Relaxed structures from a DFT study of these cases:
- an N vacancy with added H near the interface of pseudomorphic Al0.25Ga0.75N on GaN(0001)
- an N vacancy near the interface of pseudomorphic Al0.25Ga0.75N on GaN(0001)

They can include metastable forms and reference structures, such as a clean host or a free molecule. Learned potentials proposed many of the starting structures, and made any amorphous part.

A periodic cell (Al20Ga140HN159, charge +2), relaxed in HSE06:
320
Lattice="12.7344 0 0 0 11.0283 0 0 0 25.7721" pbc="T T T"
N 3.183 1.84 0.674
N 6.367 1.841 0.714
N 9.549 1.839 0.67
N 12.732 1.842 0.719
N 1.589 4.595 0.722
N 4.775 4.595 0.718
N 7.956 4.596 0.714
N 11.144 4.595 0.718
N -0.001 7.353 0.674
N 3.182 7.355 0.719
N 6.366 7.354 0.67
N 9.549 7.356 0.714
N 1.592 10.109 0.715
N 4.773 10.109 0.714
N 7.96 10.11 0.714
N 11.139 10.109 0.714
Ga 1.595 0.922 1.327
Ga 4.771 0.922 1.328
Ga 7.962 0.922 1.329
Ga 11.134 0.922 1.328
Ga 3.183 3.672 1.332
Ga 6.367 3.676 1.341
Ga 9.547 3.671 1.328
Ga 12.732 3.677 1.345
Ga 1.586 6.437 1.332
Ga 4.781 6.438 1.327
Ga 7.953 6.437 1.329
Ga 11.144 6.438 1.327
Ga 3.183 9.193 1.341
Ga 6.367 9.186 1.329
Ga 9.548 9.192 1.342
Ga 12.732 9.188 1.328
N 1.592 0.919 3.293
N 4.774 0.92 3.292
N 7.959 0.921 3.293
N 11.136 0.92 3.292
N 3.182 3.676 3.305
N 6.367 3.676 3.3
N 9.547 3.674 3.292
N 12.733 3.678 3.313
N 1.588 6.435 3.305
N 4.778 6.437 3.292
N 7.955 6.435 3.292
N 11.14 6.437 3.292
N 3.183 9.194 3.3
N 6.366 9.19 3.293
N 9.548 9.192 3.301
N 12.732 9.192 3.292
Ga 3.184 1.831 3.913
Ga 6.367 1.838 3.918
Ga 9.547 1.839 3.921
Ga 12.731 1.83 3.909
Ga 1.591 4.597 3.918
Ga 4.781 4.6 3.909
Ga 7.958 4.598 3.917
Ga 11.132 4.6 3.909
Ga 3.189 7.357 3.909
Ga 6.369 7.356 3.921
Ga 9.546 7.354 3.917
Ga 12.726 7.358 3.912
Ga 1.589 10.109 3.917
Ga 4.778 10.111 3.917
Ga 7.957 10.112 3.918
Ga 11.139 10.111 3.917
N 3.185 1.828 5.882
N 6.366 1.84 5.885
N 9.548 1.84 5.887
N 12.73 1.827 5.881
N 1.59 4.596 5.923
N 4.784 4.601 5.88
N 7.958 4.598 5.884
N 11.13 4.6 5.88
N 3.191 7.36 5.88
N 6.367 7.354 5.885
N 9.547 7.354 5.883
N 12.724 7.36 5.882
N 1.59 10.109 5.885
N 4.777 10.11 5.884
N 7.957 10.111 5.884
N 11.139 10.11 5.884
Ga 1.59 0.914 6.504
Ga 4.783 0.914 6.508
Ga 7.957 0.918 6.51
Ga 11.132 0.914 6.508
Ga 3.215 3.659 6.459
Ga 6.374 3.675 6.508
Ga 9.54 3.675 6.508
Ga 12.699 3.658 6.457
Ga 4.781 6.438 6.505
Ga 7.958 6.436 6.509
Ga 11.133 6.438 6.504
Ga 1.591 6.472 6.459
Ga 3.187 9.199 6.507
Ga 6.369 9.192 6.509
Ga 9.545 9.191 6.509
Ga 12.728 9.2 6.508
N 1.59 0.919 8.474
N 4.773 0.921 8.476
N 7.957 0.921 8.475
N 11.141 0.921 8.476
N 3.197 3.668 8.472
N 6.364 3.678 8.478
N 9.55 3.677 8.475
N 12.716 3.667 8.474
N 4.774 6.435 8.473
N 7.957 6.435 8.473
N 11.14 6.434 8.473
N 1.59 6.452 8.471
N 3.181 9.19 8.478
N 6.366 9.192 8.473
N 9.548 9.191 8.476
N 12.733 9.19 8.476
Ga 1.59 4.596 8.716
Ga 3.182 1.822 9.094
Ga 6.369 1.837 9.104
Ga 9.545 1.838 9.102
Ga 12.732 1.819 9.095
Ga 4.788 4.607 9.096
Ga 7.958 4.601 9.1
Ga 11.123 4.607 9.095
Ga 3.199 7.359 9.097
Ga 6.372 7.358 9.102
Ga 9.543 7.356 9.105
Ga 12.716 7.36 9.094
Ga 1.589 10.106 9.104
Ga 4.78 10.11 9.1
Ga 7.956 10.112 9.106
Ga 11.136 10.109 9.1
N 0.01 1.84 11.062
N 3.169 1.846 11.057
N 6.362 1.84 11.067
N 9.552 1.842 11.062
N 4.76 4.606 11.063
N 7.959 4.605 11.063
N 11.148 4.606 11.061
N 0 7.338 11.057
N 3.182 7.337 11.063
N 9.553 7.349 11.066
N 6.362 7.353 11.061
N 1.588 10.111 11.068
N 4.776 10.11 11.063
N 7.955 10.112 11.066
N 11.144 10.107 11.063
H 1.609 4.612 11.258
Ga 1.593 0.91 11.726
Ga 4.79 0.905 11.715
Ga 7.959 0.917 11.711
Ga 11.119 0.902 11.714
Ga 6.388 3.673 11.702
Ga 9.524 3.67 11.714
Ga 4.789 6.444 11.725
Ga 7.955 6.442 11.713
Ga 11.13 6.444 11.726
Ga 3.19 9.21 11.704
Ga 6.372 9.189 11.712
Ga 9.543 9.19 11.7
Ga 12.725 9.207 11.716
Ga 3.333 3.59 11.781
Ga 12.572 3.585 11.771
Ga 1.59 6.602 11.78
N 0.002 3.679 13.649
N 6.363 3.679 13.641
N 3.181 9.187 13.642
N 9.55 9.193 13.643
N 1.621 0.935 13.671
N 4.74 0.94 13.665
N 7.988 0.941 13.666
N 11.115 0.939 13.665
N 3.179 3.643 13.674
N 9.553 3.645 13.665
N 1.561 6.448 13.674
N 4.805 6.452 13.672
N 7.928 6.452 13.667
N 11.171 6.452 13.671
N -0.001 9.152 13.666
N 6.365 9.158 13.667
Ga 0 1.821 14.316
Al 3.182 1.821 14.299
Ga 6.369 1.841 14.299
Al 9.548 1.839 14.283
Ga 1.589 4.595 14.312
Ga 4.795 4.607 14.316
Ga 7.956 4.599 14.3
Ga 11.126 4.607 14.315
Ga 3.202 7.364 14.317
Al 6.372 7.359 14.284
Ga 9.543 7.361 14.3
Al 12.717 7.359 14.299
Ga 1.592 10.102 14.304
Ga 4.777 10.108 14.3
Ga 7.959 10.112 14.296
Ga 11.135 10.107 14.3
N 3.182 1.84 16.175
N 9.551 1.84 16.168
N 0 1.875 16.249
N 6.365 1.875 16.243
N 1.56 4.579 16.242
N 7.927 4.578 16.244
N 11.173 4.579 16.249
N 0 7.353 16.175
N 6.365 7.353 16.17
N 9.55 7.388 16.245
N 1.621 10.093 16.246
N 4.742 10.093 16.244
N 7.988 10.094 16.243
N 11.112 10.093 16.244
N 4.803 4.579 16.25
N 3.182 7.388 16.251
Ga 1.599 0.923 16.868
Ga 4.77 0.924 16.864
Ga 7.966 0.924 16.859
Ga 11.13 0.924 16.864
Ga 3.184 3.667 16.869
Al 6.368 3.675 16.858
Ga 9.547 3.666 16.864
Al 12.732 3.677 16.863
Ga 1.582 6.44 16.869
Ga 4.786 6.441 16.869
Ga 7.95 6.439 16.862
Ga 11.146 6.441 16.867
Al 3.183 9.194 16.86
Ga 6.367 9.184 16.861
Al 9.548 9.192 16.855
Ga 12.732 9.185 16.866
N 0 3.678 18.743
N 6.366 3.678 18.741
N 3.182 9.191 18.743
N 9.55 9.192 18.74
N 1.623 0.939 18.812
N 4.742 0.939 18.81
N 7.99 0.94 18.807
N 11.109 0.939 18.81
N 3.182 3.641 18.811
N 9.55 3.64 18.809
N 1.558 6.452 18.812
N 4.806 6.453 18.812
N 7.925 6.453 18.809
N 11.174 6.453 18.811
N -0.001 9.154 18.811
N 6.365 9.155 18.808
Al 3.183 1.839 19.422
Ga 6.367 1.847 19.422
Al 9.549 1.839 19.419
Ga 12.733 1.847 19.424
Ga 1.583 4.592 19.427
Ga 4.782 4.592 19.424
Ga 7.951 4.593 19.422
Ga 11.148 4.592 19.424
Ga 3.183 7.362 19.425
Al 6.367 7.354 19.42
Ga 9.549 7.363 19.422
Al 12.733 7.354 19.422
Ga 1.598 10.106 19.425
Ga 4.768 10.106 19.423
Ga 7.965 10.107 19.42
Ga 11.133 10.106 19.423
N 3.182 1.84 21.306
N 9.55 1.84 21.304
N -0.001 7.353 21.306
N 6.366 7.354 21.304
N -0.001 1.877 21.375
N 6.366 1.877 21.373
N 1.558 4.578 21.376
N 4.806 4.578 21.375
N 7.926 4.578 21.373
N 11.174 4.578 21.375
N 3.182 7.39 21.375
N 9.55 7.391 21.373
N 1.623 10.092 21.375
N 4.742 10.092 21.374
N 7.99 10.092 21.372
N 11.109 10.092 21.374
Ga 1.598 0.925 21.981
Ga 4.767 0.925 21.98
Ga 7.965 0.925 21.978
Ga 11.133 0.925 21.98
Ga 3.183 3.668 21.982
Al 6.366 3.677 21.98
Ga 9.549 3.668 21.979
Al 12.733 3.677 21.982
Ga 1.583 6.439 21.982
Ga 4.782 6.439 21.98
Ga 7.95 6.439 21.979
Ga 11.149 6.439 21.98
Al 3.183 9.192 21.981
Ga 6.366 9.183 21.978
Al 9.549 9.192 21.979
Ga 12.733 9.183 21.98
N 1.625 0.941 23.936
N 4.739 0.94 23.934
N 7.992 0.94 23.933
N 11.107 0.94 23.934
N 3.182 3.638 23.937
N 9.55 3.638 23.934
N -0.001 3.678 23.874
N 6.365 3.678 23.872
N 1.556 6.454 23.937
N 4.808 6.454 23.935
N 7.923 6.454 23.933
N 11.176 6.454 23.935
N 3.182 9.191 23.872
N 6.366 9.152 23.933
N 9.549 9.192 23.87
N 12.733 9.152 23.935
Al 3.183 1.84 24.543
Ga 6.366 1.844 24.531
Al 9.549 1.839 24.541
Ga 12.733 1.845 24.533
Ga 1.586 4.594 24.535
Ga 4.779 4.594 24.533
Ga 7.953 4.594 24.531
Ga 11.145 4.594 24.533
Al -0.001 7.353 24.543
Ga 3.182 7.358 24.533
Al 6.366 7.354 24.541
Ga 9.549 7.359 24.531
Ga 1.595 10.108 24.531
Ga 4.77 10.108 24.531
Ga 7.962 10.108 24.531
Ga 11.136 10.108 24.531

A periodic cell (Al20Ga140HN159, charge +1, net moment 1 μB), relaxed in HSE06:
320
Lattice="12.7344 0 0 0 11.0283 0 0 0 25.7721" pbc="T T T"
N 3.18 1.837 0.671
N 6.363 1.839 0.714
N 9.546 1.836 0.668
N 12.73 1.838 0.715
N 1.586 4.592 0.717
N 4.773 4.593 0.716
N 7.951 4.593 0.713
N 11.14 4.593 0.715
N 3.18 7.353 0.717
N 6.363 7.351 0.671
N 9.546 7.353 0.713
N 12.732 7.351 0.67
N 1.59 10.105 0.714
N 4.769 10.107 0.716
N 7.957 10.107 0.714
N 11.137 10.105 0.713
Ga 1.594 0.918 1.331
Ga 4.767 0.92 1.334
Ga 7.958 0.92 1.333
Ga 11.131 0.918 1.33
Ga 3.179 3.669 1.334
Ga 6.362 3.674 1.347
Ga 9.544 3.668 1.329
Ga 12.729 3.674 1.345
Ga 1.583 6.435 1.334
Ga 4.776 6.435 1.335
Ga 7.95 6.435 1.333
Ga 11.143 6.436 1.33
Ga 3.18 9.189 1.348
Ga 6.363 9.184 1.335
Ga 9.546 9.188 1.346
Ga 12.73 9.183 1.333
N 1.589 0.913 3.291
N 4.766 0.917 3.295
N 7.951 0.916 3.293
N 11.13 0.912 3.289
N 3.176 3.67 3.297
N 6.358 3.672 3.303
N 9.538 3.669 3.288
N 12.725 3.671 3.304
N 1.584 6.431 3.297
N 4.771 6.431 3.297
N 7.95 6.431 3.293
N 11.137 6.434 3.29
N 3.178 9.187 3.305
N 6.36 9.186 3.295
N 9.543 9.186 3.302
N 12.729 9.184 3.294
Ga 3.177 1.832 3.926
Ga 6.359 1.833 3.926
Ga 9.542 1.833 3.924
Ga 12.725 1.823 3.91
Ga 1.584 4.591 3.92
Ga 4.768 4.593 3.924
Ga 7.95 4.593 3.923
Ga 11.125 4.595 3.91
Ga 3.178 7.349 3.925
Ga 9.542 7.348 3.924
Ga 12.726 7.349 3.926
Ga 6.361 7.35 3.929
Ga 1.585 10.104 3.926
Ga 4.771 10.107 3.928
Ga 7.951 10.107 3.926
Ga 11.136 10.103 3.924
N 3.174 1.833 5.89
N 6.356 1.834 5.888
N 9.54 1.831 5.884
N 12.722 1.813 5.869
N 1.575 4.586 5.893
N 4.763 4.593 5.889
N 7.944 4.593 5.884
N 11.115 4.596 5.868
N 3.176 7.347 5.891
N 9.542 7.346 5.886
N 12.727 7.346 5.89
N 6.359 7.35 5.889
N 1.584 10.102 5.89
N 4.767 10.108 5.891
N 7.951 10.105 5.887
N 11.135 10.096 5.886
Ga 1.583 0.911 6.514
Ga 4.767 0.916 6.522
Ga 7.947 0.913 6.516
Ga 11.127 0.904 6.508
Ga 3.178 3.668 6.499
Ga 6.357 3.671 6.516
Ga 9.531 3.669 6.507
Ga 12.692 3.652 6.454
Ga 1.584 6.433 6.501
Ga 4.771 6.432 6.517
Ga 7.951 6.429 6.516
Ga 11.132 6.429 6.512
Ga 3.177 9.188 6.519
Ga 6.36 9.189 6.519
Ga 9.54 9.183 6.517
Ga 12.727 9.184 6.521
N 12.663 3.633 8.409
N 1.586 0.916 8.479
N 4.758 0.926 8.487
N 7.945 0.915 8.477
N 11.124 0.897 8.47
N 3.16 3.681 8.489
N 6.348 3.675 8.479
N 9.525 3.666 8.468
N 1.588 6.41 8.492
N 4.773 6.434 8.479
N 7.954 6.431 8.477
N 11.142 6.428 8.477
N 0.001 9.174 8.487
N 3.177 9.184 8.483
N 6.359 9.193 8.48
N 9.542 9.181 8.479
Ga 1.515 4.549 8.922
Ga 3.169 1.843 9.121
Ga 6.358 1.837 9.113
Ga 9.538 1.828 9.103
Ga 12.711 1.808 9.085
Ga 4.767 4.604 9.109
Ga 7.944 4.595 9.106
Ga 11.107 4.589 9.084
Ga -0.001 7.337 9.12
Ga 3.189 7.348 9.111
Ga 9.546 7.346 9.111
Ga 6.368 7.357 9.111
Ga 1.588 10.105 9.114
Ga 4.771 10.113 9.112
Ga 7.953 10.107 9.112
Ga 11.136 10.091 9.108
H 1.148 4.316 10.656
N 12.719 1.802 11.05
N 11.116 4.599 11.049
N 6.367 1.847 11.073
N 9.551 1.832 11.061
N 3.16 1.915 11.084
N 4.808 4.624 11.067
N 7.965 4.605 11.066
N 0.059 7.299 11.083
N 9.572 7.344 11.071
N 3.226 7.382 11.069
N 6.385 7.369 11.067
N 1.598 10.122 11.075
N 4.782 10.143 11.072
N 7.965 10.113 11.071
N 11.157 10.082 11.069
Ga 1.595 0.932 11.719
Ga 4.773 0.949 11.719
Ga 7.959 0.919 11.712
Ga 11.123 0.886 11.709
Ga 12.607 3.597 11.674
Ga 6.393 3.68 11.706
Ga 9.53 3.666 11.708
Ga 7.971 6.442 11.712
Ga 11.161 6.432 11.717
Ga 4.809 6.457 11.723
Ga 0.019 9.178 11.716
Ga 3.201 9.226 11.709
Ga 6.374 9.205 11.714
Ga 9.553 9.182 11.702
Ga 3.284 3.726 11.8
Ga 1.689 6.501 11.801
N 0.03 3.692 13.591
N 9.559 9.196 13.647
N 1.631 0.944 13.672
N 4.752 0.948 13.674
N 7.996 0.944 13.67
N 11.122 0.943 13.664
N 3.211 3.647 13.722
N 9.565 3.646 13.665
N 6.38 3.685 13.651
N 1.58 6.477 13.724
N 4.821 6.462 13.68
N 7.941 6.457 13.671
N 11.186 6.456 13.671
N 0.009 9.16 13.671
N 3.195 9.202 13.652
N 6.375 9.166 13.672
Ga 0.011 1.842 14.287
Al 3.194 1.832 14.299
Ga 6.377 1.848 14.298
Al 9.558 1.842 14.277
Ga 1.608 4.607 14.297
Ga 4.811 4.615 14.324
Ga 7.973 4.603 14.297
Ga 11.154 4.604 14.286
Ga 3.217 7.377 14.325
Al 6.385 7.365 14.283
Ga 9.559 7.361 14.295
Al 12.733 7.368 14.297
Ga 1.601 10.113 14.299
Ga 4.787 10.12 14.299
Ga 7.97 10.116 14.294
Ga 11.148 10.113 14.294
N 3.191 1.841 16.182
N 9.559 1.844 16.167
N 0.007 1.885 16.234
N 6.375 1.88 16.249
N 1.567 4.582 16.243
N 7.94 4.583 16.247
N 11.187 4.58 16.234
N 0.005 7.36 16.181
N 6.378 7.36 16.174
N 9.561 7.392 16.246
N 1.629 10.099 16.249
N 4.754 10.1 16.249
N 7.998 10.098 16.246
N 11.121 10.099 16.244
N 4.819 4.588 16.263
N 3.197 7.397 16.264
Ga 1.604 0.93 16.859
Ga 4.778 0.929 16.863
Ga 7.975 0.928 16.856
Ga 11.142 0.93 16.852
Al 0.008 3.682 16.854
Ga 3.192 3.673 16.86
Al 6.38 3.681 16.859
Ga 9.561 3.672 16.853
Ga 1.592 6.445 16.859
Ga 4.798 6.448 16.871
Ga 7.961 6.444 16.858
Ga 11.156 6.441 16.858
Ga 0.006 9.19 16.862
Al 3.192 9.202 16.86
Ga 6.377 9.189 16.858
Al 9.559 9.196 16.851
N 0.005 3.68 18.739
N 6.375 3.68 18.745
N 3.188 9.197 18.746
N 9.557 9.194 18.739
N 1.627 0.943 18.809
N 4.749 0.943 18.813
N 7.997 0.942 18.808
N 11.117 0.943 18.805
N 3.189 3.644 18.81
N 9.558 3.643 18.805
N 1.565 6.456 18.81
N 4.815 6.458 18.818
N 7.933 6.456 18.81
N 11.18 6.454 18.808
N 0.005 9.158 18.812
N 6.373 9.158 18.81
Al 3.188 1.843 19.416
Ga 6.374 1.85 19.42
Al 9.556 1.842 19.413
Ga 0.004 1.851 19.419
Ga 1.59 4.596 19.419
Ga 4.788 4.595 19.42
Ga 7.96 4.596 19.418
Ga 11.155 4.595 19.419
Al 0.005 7.356 19.416
Ga 3.188 7.366 19.42
Al 6.374 7.358 19.419
Ga 9.556 7.364 19.417
Ga 1.603 10.111 19.421
Ga 4.775 10.11 19.421
Ga 7.972 10.11 19.417
Ga 11.14 10.11 19.417
N 3.186 1.841 21.303
N 9.554 1.841 21.301
N 0.002 7.354 21.302
N 6.371 7.355 21.305
N 0.002 1.878 21.372
N 6.37 1.878 21.373
N 1.562 4.579 21.373
N 4.81 4.579 21.374
N 7.93 4.579 21.372
N 11.177 4.579 21.372
N 3.186 7.392 21.374
N 9.554 7.392 21.372
N 1.626 10.094 21.374
N 4.746 10.093 21.375
N 7.994 10.093 21.371
N 11.112 10.094 21.371
Ga 1.601 0.926 21.978
Ga 4.77 0.926 21.977
Ga 7.969 0.926 21.976
Ga 11.137 0.926 21.977
Al 0.002 3.678 21.979
Ga 3.186 3.67 21.978
Al 6.37 3.678 21.978
Ga 9.553 3.669 21.977
Ga 1.586 6.44 21.978
Ga 4.785 6.44 21.978
Ga 7.954 6.44 21.977
Ga 11.152 6.44 21.977
Ga 0.001 9.184 21.976
Al 3.185 9.193 21.979
Ga 6.37 9.184 21.978
Al 9.553 9.193 21.977
N 1.625 0.939 23.933
N 4.74 0.939 23.933
N 7.992 0.939 23.931
N 11.107 0.939 23.932
N 3.182 3.637 23.933
N 9.55 3.637 23.932
N -0.001 3.676 23.871
N 6.366 3.677 23.87
N 1.557 6.453 23.933
N 4.809 6.454 23.933
N 7.924 6.454 23.932
N 11.176 6.453 23.932
N -0.001 9.151 23.931
N 3.183 9.191 23.871
N 6.366 9.151 23.933
N 9.55 9.191 23.869
Al 3.183 1.838 24.542
Ga 6.366 1.843 24.532
Al 9.549 1.838 24.541
Ga 12.733 1.843 24.532
Ga 1.586 4.593 24.533
Ga 4.779 4.593 24.533
Ga 7.953 4.593 24.532
Ga 11.145 4.593 24.532
Al -0.001 7.352 24.542
Ga 3.183 7.357 24.534
Al 6.366 7.353 24.542
Ga 9.549 7.358 24.531
Ga 1.595 10.106 24.532
Ga 4.77 10.107 24.533
Ga 7.962 10.107 24.532
Ga 11.137 10.106 24.531

A periodic cell (Al20Ga140HN159), relaxed in HSE06:
320
Lattice="12.7344 0 0 0 11.0283 0 0 0 25.7721" pbc="T T T"
N 3.173 1.833 0.665
N 6.354 1.835 0.71
N 9.538 1.831 0.662
N 12.724 1.833 0.708
N 1.578 4.588 0.709
N 4.764 4.589 0.711
N 7.943 4.588 0.709
N 11.132 4.589 0.708
N 3.173 7.348 0.711
N 6.354 7.346 0.668
N 9.539 7.348 0.708
N 12.724 7.346 0.663
N 1.583 10.1 0.71
N 4.761 10.102 0.713
N 7.949 10.102 0.709
N 11.13 10.1 0.707
Ga 1.587 0.914 1.332
Ga 4.757 0.916 1.337
Ga 7.95 0.915 1.332
Ga 11.125 0.913 1.328
Ga 3.171 3.664 1.334
Ga 6.352 3.67 1.349
Ga 9.536 3.664 1.328
Ga 12.722 3.669 1.343
Ga 1.575 6.429 1.334
Ga 4.767 6.429 1.339
Ga 7.942 6.43 1.333
Ga 11.136 6.432 1.331
Ga 6.354 9.178 1.335
Ga 9.539 9.184 1.345
Ga 12.723 9.177 1.334
Ga 3.172 9.182 1.351
N 1.582 0.908 3.288
N 4.754 0.912 3.295
N 7.94 0.91 3.289
N 11.121 0.905 3.283
N 3.165 3.665 3.29
N 6.344 3.668 3.302
N 9.527 3.663 3.283
N 12.715 3.665 3.294
N 1.574 6.424 3.29
N 4.758 6.424 3.299
N 7.939 6.426 3.29
N 11.13 6.43 3.286
N 3.168 9.177 3.305
N 6.349 9.179 3.293
N 9.533 9.181 3.297
N 12.72 9.175 3.292
Ga 3.165 1.833 3.938
Ga 6.348 1.828 3.929
Ga 9.532 1.827 3.923
Ga 12.717 1.819 3.913
Ga 1.574 4.585 3.926
Ga 4.75 4.585 3.939
Ga 7.938 4.587 3.925
Ga 11.117 4.589 3.913
Ga 3.162 7.338 3.941
Ga 6.349 7.343 3.934
Ga 9.534 7.342 3.926
Ga 12.722 7.339 3.938
Ga 1.575 10.099 3.93
Ga 4.758 10.101 3.932
Ga 7.941 10.1 3.927
Ga 11.128 10.095 3.925
N 3.16 1.837 5.897
N 6.344 1.827 5.886
N 9.528 1.823 5.876
N 12.712 1.806 5.861
N 1.56 4.577 5.878
N 4.739 4.582 5.9
N 7.928 4.585 5.88
N 11.104 4.59 5.86
N 3.155 7.332 5.902
N 6.345 7.343 5.889
N 9.53 7.34 5.882
N 12.724 7.332 5.897
N 1.573 10.095 5.887
N 4.754 10.101 5.891
N 7.94 10.098 5.884
N 11.127 10.086 5.881
Ga 1.571 0.906 6.517
Ga 4.75 0.914 6.527
Ga 7.936 0.908 6.517
Ga 11.119 0.898 6.507
Ga 6.338 3.666 6.521
Ga 9.522 3.663 6.506
Ga 12.691 3.65 6.476
Ga 4.754 6.422 6.528
Ga 7.939 6.422 6.519
Ga 11.123 6.421 6.515
Ga 3.163 9.175 6.524
Ga 6.348 9.182 6.522
Ga 9.531 9.176 6.518
Ga 12.719 9.171 6.526
Ga 3.137 3.675 6.554
Ga 1.569 6.394 6.556
N 12.63 3.614 8.393
N 1.577 0.906 8.475
N 4.746 0.92 8.487
N 7.933 0.908 8.473
N 11.106 0.881 8.46
N 3.113 3.689 8.525
N 6.333 3.669 8.478
N 9.503 3.659 8.458
N 1.573 6.364 8.529
N 4.76 6.426 8.486
N 7.942 6.425 8.476
N 11.129 6.424 8.472
N 3.167 9.175 8.482
N 6.349 9.185 8.479
N 9.531 9.174 8.476
N 12.725 9.165 8.488
Ga 6.348 1.832 9.112
Ga 9.53 1.824 9.098
Ga 12.695 1.801 9.081
Ga 3.154 1.851 9.12
Ga 4.738 4.588 9.112
Ga 7.932 4.587 9.107
Ga 11.094 4.578 9.08
Ga 0 7.32 9.12
Ga 3.161 7.33 9.114
Ga 6.354 7.347 9.113
Ga 9.539 7.338 9.111
Ga 1.578 10.1 9.115
Ga 4.759 10.107 9.11
Ga 7.944 10.101 9.111
Ga 11.127 10.084 9.11
Ga 1.425 4.493 9.245
N 12.711 1.797 11.036
N 11.11 4.597 11.035
N 6.372 1.843 11.073
N 9.545 1.829 11.053
N 3.173 1.894 11.087
N 4.837 4.611 11.068
N 7.978 4.601 11.065
N 0.047 7.321 11.087
N 9.567 7.347 11.07
N 3.232 7.414 11.07
N 6.381 7.362 11.069
N 1.597 10.124 11.076
N 4.79 10.143 11.07
N 7.961 10.109 11.07
N 11.146 10.091 11.068
Ga 0.082 3.717 11.46
Ga 1.579 0.943 11.705
Ga 4.782 0.94 11.717
Ga 7.963 0.917 11.706
Ga 11.134 0.914 11.697
Ga 6.413 3.679 11.701
Ga 9.563 3.665 11.697
Ga 4.797 6.448 11.716
Ga 7.972 6.436 11.706
Ga 11.159 6.416 11.702
Ga 0.006 9.195 11.712
Ga 3.206 9.242 11.704
Ga 6.373 9.197 11.71
Ga 9.553 9.183 11.698
Ga 3.338 3.679 11.81
H 2.41 5.082 11.777
Ga 1.675 6.585 11.817
N 0.062 3.712 13.515
N 9.561 9.198 13.647
N 1.637 0.947 13.665
N 4.76 0.944 13.676
N 8 0.942 13.668
N 11.125 0.951 13.659
N 3.229 3.63 13.735
N 9.575 3.646 13.659
N 6.391 3.685 13.651
N 1.571 6.503 13.741
N 4.817 6.459 13.679
N 7.942 6.456 13.668
N 11.187 6.462 13.663
N 0.007 9.17 13.671
N 3.197 9.209 13.654
N 6.377 9.162 13.671
Ga 0.018 1.882 14.234
Ga 11.192 4.593 14.233
Al 3.198 1.826 14.297
Ga 6.383 1.848 14.292
Al 9.564 1.846 14.265
Ga 1.611 4.61 14.272
Ga 4.816 4.61 14.319
Ga 7.986 4.601 14.286
Ga 3.215 7.383 14.322
Al 6.384 7.36 14.275
Ga 9.563 7.359 14.284
Al 12.727 7.377 14.297
Ga 1.599 10.122 14.29
Ga 4.79 10.119 14.295
Ga 7.972 10.115 14.287
Ga 11.149 10.127 14.284
N 3.194 1.837 16.184
N 9.559 1.845 16.16
N 0.011 1.893 16.209
N 6.378 1.88 16.247
N 1.574 4.586 16.232
N 7.944 4.584 16.242
N 11.195 4.58 16.208
N 0.002 7.365 16.183
N 6.379 7.359 16.17
N 9.561 7.393 16.241
N 1.629 10.1 16.245
N 4.756 10.099 16.25
N 7.998 10.098 16.243
N 11.12 10.103 16.24
N 4.824 4.588 16.264
N 3.2 7.4 16.266
Ga 1.599 0.934 16.842
Ga 7.979 0.929 16.846
Ga 11.149 0.938 16.831
Al 0.013 3.685 16.833
Ga 3.193 3.674 16.846
Ga 9.572 3.676 16.832
Ga 1.592 6.446 16.845
Ga 7.963 6.443 16.847
Ga 11.156 6.436 16.84
Al 9.561 9.197 16.84
Ga 4.781 0.928 16.857
Al 6.385 3.681 16.851
Ga 4.798 6.448 16.863
Ga 0.005 9.194 16.853
Al 3.192 9.204 16.854
Ga 6.378 9.188 16.851
N 0.006 3.681 18.726
N 6.376 3.679 18.741
N 3.187 9.198 18.743
N 9.556 9.194 18.733
N 1.625 0.944 18.8
N 4.75 0.942 18.811
N 7.998 0.942 18.803
N 11.118 0.945 18.793
N 3.189 3.644 18.803
N 9.56 3.644 18.793
N 1.564 6.456 18.802
N 4.814 6.457 18.814
N 7.932 6.456 18.804
N 11.179 6.452 18.798
N 0.004 9.159 18.807
N 6.373 9.157 18.807
Al 3.186 1.842 19.406
Ga 6.375 1.849 19.412
Al 9.558 1.843 19.401
Ga 0.003 1.852 19.406
Ga 1.59 4.595 19.407
Ga 4.788 4.594 19.411
Ga 7.962 4.595 19.407
Ga 11.156 4.594 19.406
Al 0.003 7.355 19.404
Ga 3.187 7.365 19.411
Al 6.374 7.356 19.413
Ga 9.557 7.363 19.406
Ga 1.601 10.113 19.411
Ga 4.774 10.109 19.414
Ga 7.972 10.109 19.408
Ga 11.139 10.113 19.405
N 3.183 1.839 21.296
N 9.552 1.84 21.292
N -0.001 7.353 21.294
N 6.368 7.353 21.3
N -0.001 1.877 21.364
N 6.368 1.876 21.368
N 1.559 4.577 21.364
N 4.808 4.577 21.367
N 7.928 4.577 21.365
N 11.175 4.577 21.363
N 3.183 7.391 21.368
N 9.551 7.39 21.364
N 1.623 10.093 21.367
N 4.743 10.091 21.37
N 7.991 10.092 21.366
N 11.109 10.093 21.363
Ga 1.598 0.925 21.97
Ga 4.767 0.924 21.971
Ga 7.967 0.924 21.969
Ga 11.134 0.925 21.968
Al -0.001 3.677 21.97
Ga 3.182 3.668 21.97
Al 6.367 3.677 21.971
Ga 9.551 3.668 21.968
Ga 1.583 6.438 21.969
Ga 4.782 6.438 21.971
Ga 7.952 6.438 21.97
Ga 11.15 6.438 21.968
Al 3.182 9.191 21.973
Ga 6.367 9.182 21.973
Al 9.55 9.191 21.969
Ga 12.733 9.182 21.968
N 1.62 0.936 23.926
N 4.735 0.936 23.927
N 7.987 0.936 23.925
N 11.102 0.936 23.924
N 3.178 3.634 23.926
N 9.544 3.634 23.925
N 6.361 3.674 23.864
N 12.728 3.673 23.863
N 1.552 6.45 23.925
N 4.803 6.45 23.927
N 7.918 6.45 23.927
N 11.171 6.45 23.924
N 6.361 9.148 23.929
N 12.729 9.148 23.924
N 3.178 9.187 23.866
N 9.545 9.188 23.862
Al 3.177 1.835 24.538
Ga 6.36 1.841 24.529
Al 9.544 1.835 24.536
Ga 12.728 1.84 24.528
Ga 1.581 4.59 24.529
Ga 4.773 4.59 24.53
Ga 7.947 4.59 24.528
Ga 11.14 4.59 24.527
Al 6.36 7.349 24.54
Al 12.728 7.349 24.536
Ga 3.177 7.354 24.53
Ga 9.544 7.354 24.528
Ga 1.59 10.103 24.529
Ga 4.764 10.104 24.531
Ga 7.957 10.104 24.529
Ga 11.132 10.103 24.527
